Relaxed structures from a DFT study of CHNCH adsorbed on Si-terminated tetragonal MoSi2(112)

They can include metastable forms and reference structures, such as a clean host or a free molecule. Learned potentials proposed many of the starting structures, and made any amorphous part.

A slab (C2H2Mo24NSi60), relaxed in rev-vdW-DF2 with the first 48 atoms held:
89
Lattice="12.8556 0 0 -3.222 9.6417 0 0 0 25" pbc="T T F"
Si 3.178 3.18 6
Si 9.606 3.18 6
Si -0.039 6.394 6
Si 6.389 6.394 6
Si 3.172 9.608 6
Si 9.6 9.608 6
Si 5.609 2.397 6.673
Si 12.036 2.397 6.673
Si 2.392 5.611 6.673
Si 8.82 5.611 6.673
Si -0.825 8.825 6.673
Si 5.603 8.825 6.673
Mo 1.581 1.583 7.321
Mo 8.009 1.583 7.321
Mo 4.793 4.797 7.321
Mo 11.22 4.797 7.321
Mo 1.576 8.011 7.321
Mo 8.004 8.011 7.321
Si 3.982 0.769 7.968
Si 10.41 0.769 7.968
Si 0.765 3.983 7.968
Si 7.193 3.983 7.968
Si 3.977 7.197 7.968
Si 10.404 7.197 7.968
Si 3.196 3.199 8.641
Si 9.624 3.199 8.641
Si -0.02 6.413 8.641
Si 6.407 6.413 8.641
Si 3.191 9.627 8.641
Si 9.619 9.627 8.641
Mo 5.597 2.385 9.289
Mo 12.024 2.385 9.289
Mo 2.38 5.599 9.289
Mo 8.808 5.599 9.289
Mo -0.836 8.813 9.289
Mo 5.591 8.813 9.289
Si 1.57 1.571 9.937
Si 7.997 1.571 9.937
Si 4.781 4.785 9.937
Si 11.209 4.785 9.937
Si 1.564 7.999 9.937
Si 7.992 7.999 9.937
Si 4 0.787 10.609
Si 10.428 0.787 10.609
Si 0.784 4.001 10.609
Si 7.212 4.001 10.609
Si 3.995 7.215 10.609
Si 10.423 7.215 10.609
Mo 9.623 3.195 11.242
Mo 3.199 3.192 11.308
Mo -0.039 6.399 11.264
Mo 6.401 6.41 11.315
Mo 3.197 9.627 11.299
Mo 9.601 9.613 11.266
Si -0.842 8.818 11.848
Si 5.627 2.375 11.886
Si 12.028 2.397 11.854
Si 2.388 5.592 11.854
Si 8.805 5.609 11.858
Si 5.586 8.837 11.889
Si 8.059 1.627 12.471
Si 1.526 7.978 12.634
Si 1.563 1.562 12.719
Si 4.781 4.804 12.7
Si 11.225 4.782 12.715
Si 8.015 8.005 12.714
Mo 4.024 0.778 13.162
Mo 10.426 0.827 13.179
Mo 0.79 4.021 13.187
Mo 7.255 3.97 13.185
Mo -2.421 7.246 13.18
Mo 3.995 7.235 13.168
Si 9.623 3.135 13.834
Si 3.097 3.199 13.906
Si 6.412 6.295 13.924
Si -0.068 6.418 13.873
Si 9.605 9.605 13.868
Si 3.02 9.457 13.953
Si 9.102 5.476 14.331
Si 2.289 5.861 14.334
Si -0.78 8.907 14.347
Si -0.676 2.358 14.355
Si 5.364 2.629 14.352
Si 5.844 8.586 14.362
N 7.268 0.849 15.145
C 8.522 0.369 15.425
C 6.813 2.136 15.389
H 9.113 0.898 16.179
H 7.312 2.708 16.177

A slab (C2H2Mo24NSi60), relaxed in rev-vdW-DF2 with the first 48 atoms held:
89
Lattice="12.8556 0 0 -3.222 9.6417 0 0 0 25" pbc="T T F"
Si 3.178 3.18 6
Si 9.606 3.18 6
Si -0.039 6.394 6
Si 6.389 6.394 6
Si 3.172 9.608 6
Si 9.6 9.608 6
Si 5.609 2.397 6.673
Si 12.036 2.397 6.673
Si 2.392 5.611 6.673
Si 8.82 5.611 6.673
Si -0.825 8.825 6.673
Si 5.603 8.825 6.673
Mo 1.581 1.583 7.321
Mo 8.009 1.583 7.321
Mo 4.793 4.797 7.321
Mo 11.22 4.797 7.321
Mo 1.576 8.011 7.321
Mo 8.004 8.011 7.321
Si 3.982 0.769 7.968
Si 10.41 0.769 7.968
Si 0.765 3.983 7.968
Si 7.193 3.983 7.968
Si 3.977 7.197 7.968
Si 10.404 7.197 7.968
Si 3.196 3.199 8.641
Si 9.624 3.199 8.641
Si -0.02 6.413 8.641
Si 6.407 6.413 8.641
Si 3.191 9.627 8.641
Si 9.619 9.627 8.641
Mo 5.597 2.385 9.289
Mo 12.024 2.385 9.289
Mo 2.38 5.599 9.289
Mo 8.808 5.599 9.289
Mo -0.836 8.813 9.289
Mo 5.591 8.813 9.289
Si 1.57 1.571 9.937
Si 7.997 1.571 9.937
Si 4.781 4.785 9.937
Si 11.209 4.785 9.937
Si 1.564 7.999 9.937
Si 7.992 7.999 9.937
Si 4 0.787 10.609
Si 10.428 0.787 10.609
Si 0.784 4.001 10.609
Si 7.212 4.001 10.609
Si 3.995 7.215 10.609
Si 10.423 7.215 10.609
Mo 3.189 3.199 11.259
Mo 9.613 3.187 11.262
Mo -0.018 6.417 11.311
Mo 6.394 6.402 11.263
Mo 3.184 9.618 11.259
Mo 9.617 9.623 11.284
Si 5.612 2.407 11.845
Si 5.613 8.828 11.848
Si 12.043 2.387 11.853
Si 2.399 5.604 11.873
Si 8.81 5.608 11.85
Si -0.822 8.831 11.864
Si 1.584 8.054 12.638
Si 1.587 1.594 12.735
Si 7.999 1.59 12.728
Si 4.781 4.801 12.746
Si 11.172 4.767 12.676
Si 7.99 8.016 12.746
Mo 4.01 0.811 13.13
Mo 10.453 0.804 13.182
Mo 0.801 4.014 13.154
Mo 7.227 4.022 13.171
Mo 4.004 7.243 13.17
Mo 10.436 7.222 13.153
Si 3.153 3.226 13.869
Si 9.571 3.207 13.874
Si -0.223 6.257 13.919
Si 6.354 6.423 13.859
Si 3.132 9.638 13.858
Si 9.613 9.637 13.881
Si 5.552 2.507 14.314
Si 11.963 2.599 14.323
Si 8.759 5.786 14.329
Si 5.521 8.996 14.316
Si 2.312 5.872 14.426
Si -0.881 8.954 14.393
C 0.836 6.468 15.57
H 0.598 5.555 16.148
C 0.002 8.632 16.084
N 0.709 7.604 16.38
H -0.009 9.452 16.82

A slab (C2H2Mo24NSi60), relaxed in rev-vdW-DF2 with the first 48 atoms held:
89
Lattice="12.8556 0 0 -3.222 9.6417 0 0 0 25" pbc="T T F"
Si 3.178 3.18 6
Si 9.606 3.18 6
Si -0.039 6.394 6
Si 6.389 6.394 6
Si 3.172 9.608 6
Si 9.6 9.608 6
Si 5.609 2.397 6.673
Si 12.036 2.397 6.673
Si 2.392 5.611 6.673
Si 8.82 5.611 6.673
Si -0.825 8.825 6.673
Si 5.603 8.825 6.673
Mo 1.581 1.583 7.321
Mo 8.009 1.583 7.321
Mo 4.793 4.797 7.321
Mo 11.22 4.797 7.321
Mo 1.576 8.011 7.321
Mo 8.004 8.011 7.321
Si 3.982 0.769 7.968
Si 10.41 0.769 7.968
Si 0.765 3.983 7.968
Si 7.193 3.983 7.968
Si 3.977 7.197 7.968
Si 10.404 7.197 7.968
Si 3.196 3.199 8.641
Si 9.624 3.199 8.641
Si -0.02 6.413 8.641
Si 6.407 6.413 8.641
Si 3.191 9.627 8.641
Si 9.619 9.627 8.641
Mo 5.597 2.385 9.289
Mo 12.024 2.385 9.289
Mo 2.38 5.599 9.289
Mo 8.808 5.599 9.289
Mo -0.836 8.813 9.289
Mo 5.591 8.813 9.289
Si 1.57 1.571 9.937
Si 7.997 1.571 9.937
Si 4.781 4.785 9.937
Si 11.209 4.785 9.937
Si 1.564 7.999 9.937
Si 7.992 7.999 9.937
Si 4 0.787 10.609
Si 10.428 0.787 10.609
Si 0.784 4.001 10.609
Si 7.212 4.001 10.609
Si 3.995 7.215 10.609
Si 10.423 7.215 10.609
Mo 3.183 3.194 11.268
Mo 9.614 3.185 11.257
Mo -0.025 6.398 11.261
Mo 6.407 6.399 11.261
Mo 3.185 9.617 11.283
Mo 9.609 9.619 11.26
Si 5.576 2.416 11.842
Si 12.029 2.409 11.843
Si 8.827 5.613 11.843
Si -0.82 8.829 11.844
Si 5.592 8.811 11.842
Si 2.403 5.621 11.857
Si 8.066 1.579 12.643
Si 1.591 1.565 12.717
Si 1.604 7.992 12.699
Si 8.016 8.001 12.736
Si 4.798 4.783 12.773
Si 11.23 4.786 12.758
Mo 4.008 0.809 13.17
Mo 10.453 0.813 13.178
Mo 0.8 4.018 13.164
Mo 7.24 4.011 13.164
Mo -2.404 7.233 13.168
Mo 4.05 7.213 13.173
Si 3.235 3.121 13.869
Si 9.648 3.164 13.857
Si 0.027 6.375 13.856
Si 6.438 6.388 13.86
Si 9.645 9.567 13.858
Si 6.027 2.095 14.223
Si -0.573 2.29 14.308
Si 8.964 5.567 14.312
Si -0.602 8.722 14.312
Si 5.687 8.838 14.277
Si 3.05 9.346 14.273
Si 2.602 5.411 14.355
C 3.432 6.541 15.546
H 4.288 6.053 16.034
C 2.558 8.694 16.013
N 2.831 7.494 16.349
H 2.018 9.323 16.738

A slab (C2H2Mo24NSi60), relaxed in rev-vdW-DF2 with the first 48 atoms held:
89
Lattice="12.8556 0 0 -3.222 9.6417 0 0 0 25" pbc="T T F"
Si 3.178 3.18 6
Si 9.606 3.18 6
Si -0.039 6.394 6
Si 6.389 6.394 6
Si 3.172 9.608 6
Si 9.6 9.608 6
Si 5.609 2.397 6.673
Si 12.036 2.397 6.673
Si 2.392 5.611 6.673
Si 8.82 5.611 6.673
Si -0.825 8.825 6.673
Si 5.603 8.825 6.673
Mo 1.581 1.583 7.321
Mo 8.009 1.583 7.321
Mo 4.793 4.797 7.321
Mo 11.22 4.797 7.321
Mo 1.576 8.011 7.321
Mo 8.004 8.011 7.321
Si 3.982 0.769 7.968
Si 10.41 0.769 7.968
Si 0.765 3.983 7.968
Si 7.193 3.983 7.968
Si 3.977 7.197 7.968
Si 10.404 7.197 7.968
Si 3.196 3.199 8.641
Si 9.624 3.199 8.641
Si -0.02 6.413 8.641
Si 6.407 6.413 8.641
Si 3.191 9.627 8.641
Si 9.619 9.627 8.641
Mo 5.597 2.385 9.289
Mo 12.024 2.385 9.289
Mo 2.38 5.599 9.289
Mo 8.808 5.599 9.289
Mo -0.836 8.813 9.289
Mo 5.591 8.813 9.289
Si 1.57 1.571 9.937
Si 7.997 1.571 9.937
Si 4.781 4.785 9.937
Si 11.209 4.785 9.937
Si 1.564 7.999 9.937
Si 7.992 7.999 9.937
Si 4 0.787 10.609
Si 10.428 0.787 10.609
Si 0.784 4.001 10.609
Si 7.212 4.001 10.609
Si 3.995 7.215 10.609
Si 10.423 7.215 10.609
Mo 3.177 3.187 11.266
Mo 9.619 3.182 11.266
Mo -0.026 6.406 11.258
Mo 6.408 6.397 11.261
Mo 3.188 9.627 11.27
Mo 9.611 9.63 11.294
Si 5.542 2.442 11.858
Si 12.051 2.397 11.857
Si 2.425 5.596 11.871
Si 8.808 5.595 11.855
Si -0.829 8.827 11.877
Si 5.58 8.828 11.853
Si 1.594 8.034 12.492
Si 8.086 1.565 12.611
Si 11.207 4.795 12.701
Si 7.998 7.997 12.71
Si 1.582 1.601 12.759
Si 4.772 4.758 12.864
Mo 4.032 7.221 13.145
Mo 3.99 0.776 13.172
Mo 10.448 0.81 13.204
Mo 7.245 3.995 13.178
Mo 0.807 4.065 13.208
Mo 10.436 7.217 13.16
Si -0.088 6.418 13.834
Si 12.777 0.01 13.884
Si 3.215 3.159 13.898
Si 9.594 3.206 13.862
Si 6.409 6.362 13.852
Si 6.137 1.868 14.162
Si 11.96 2.661 14.331
Si 8.858 5.68 14.34
Si 5.712 8.764 14.303
Si 2.827 9.119 14.328
Si -1.033 9.004 14.382
Si 2.327 5.911 14.45
C 1.254 7.148 15.438
C 0.465 9.443 15.369
N 1.581 8.506 15.554
H 3.636 0.599 16.117
H 0.547 6.792 16.209

A slab (C2H2Mo24NSi60), relaxed in rev-vdW-DF2 with the first 48 atoms held:
89
Lattice="12.8556 0 0 -3.222 9.6417 0 0 0 25" pbc="T T F"
Si 3.178 3.18 6
Si 9.606 3.18 6
Si -0.039 6.394 6
Si 6.389 6.394 6
Si 3.172 9.608 6
Si 9.6 9.608 6
Si 5.609 2.397 6.673
Si 12.036 2.397 6.673
Si 2.392 5.611 6.673
Si 8.82 5.611 6.673
Si -0.825 8.825 6.673
Si 5.603 8.825 6.673
Mo 1.581 1.583 7.321
Mo 8.009 1.583 7.321
Mo 4.793 4.797 7.321
Mo 11.22 4.797 7.321
Mo 1.576 8.011 7.321
Mo 8.004 8.011 7.321
Si 3.982 0.769 7.968
Si 10.41 0.769 7.968
Si 0.765 3.983 7.968
Si 7.193 3.983 7.968
Si 3.977 7.197 7.968
Si 10.404 7.197 7.968
Si 3.196 3.199 8.641
Si 9.624 3.199 8.641
Si -0.02 6.413 8.641
Si 6.407 6.413 8.641
Si 3.191 9.627 8.641
Si 9.619 9.627 8.641
Mo 5.597 2.385 9.289
Mo 12.024 2.385 9.289
Mo 2.38 5.599 9.289
Mo 8.808 5.599 9.289
Mo -0.836 8.813 9.289
Mo 5.591 8.813 9.289
Si 1.57 1.571 9.937
Si 7.997 1.571 9.937
Si 4.781 4.785 9.937
Si 11.209 4.785 9.937
Si 1.564 7.999 9.937
Si 7.992 7.999 9.937
Si 4 0.787 10.609
Si 10.428 0.787 10.609
Si 0.784 4.001 10.609
Si 7.212 4.001 10.609
Si 3.995 7.215 10.609
Si 10.423 7.215 10.609
Mo 3.206 3.211 11.319
Mo 9.62 3.179 11.263
Mo -0.036 6.403 11.271
Mo 6.4 6.41 11.267
Mo 3.185 9.619 11.275
Mo 9.603 9.616 11.255
Si 2.397 5.601 11.849
Si 8.83 5.58 11.839
Si 5.562 8.841 11.849
Si 5.617 2.397 11.882
Si 12.042 2.385 11.854
Si -0.833 8.822 11.856
Si 4.819 4.841 12.566
Si 8.04 8.038 12.583
Si 1.558 1.581 12.737
Si 11.201 4.795 12.738
Si 1.546 8.032 12.716
Si 8.023 1.562 12.76
Mo 4.001 0.792 13.132
Mo 7.243 4.008 13.14
Mo 10.454 0.782 13.179
Mo 0.817 4.015 13.183
Mo 3.987 7.234 13.166
Mo 10.415 7.241 13.179
Si 12.795 0.008 13.858
Si 3.144 3.132 13.938
Si 9.552 3.203 13.876
Si -0.135 6.444 13.872
Si 3.178 9.603 13.881
Si 8.55 5.918 14.239
Si 5.993 8.471 14.23
Si 11.921 2.624 14.328
Si 2.183 5.915 14.284
Si -0.921 9.073 14.338
Si 5.72 2.39 14.374
Si 6.02 5.98 14.353
C 4.412 3.24 15.534
H 3.898 2.464 16.13
C 5.36 5.408 16.057
N 4.736 4.33 16.363
H 5.547 6.098 16.901
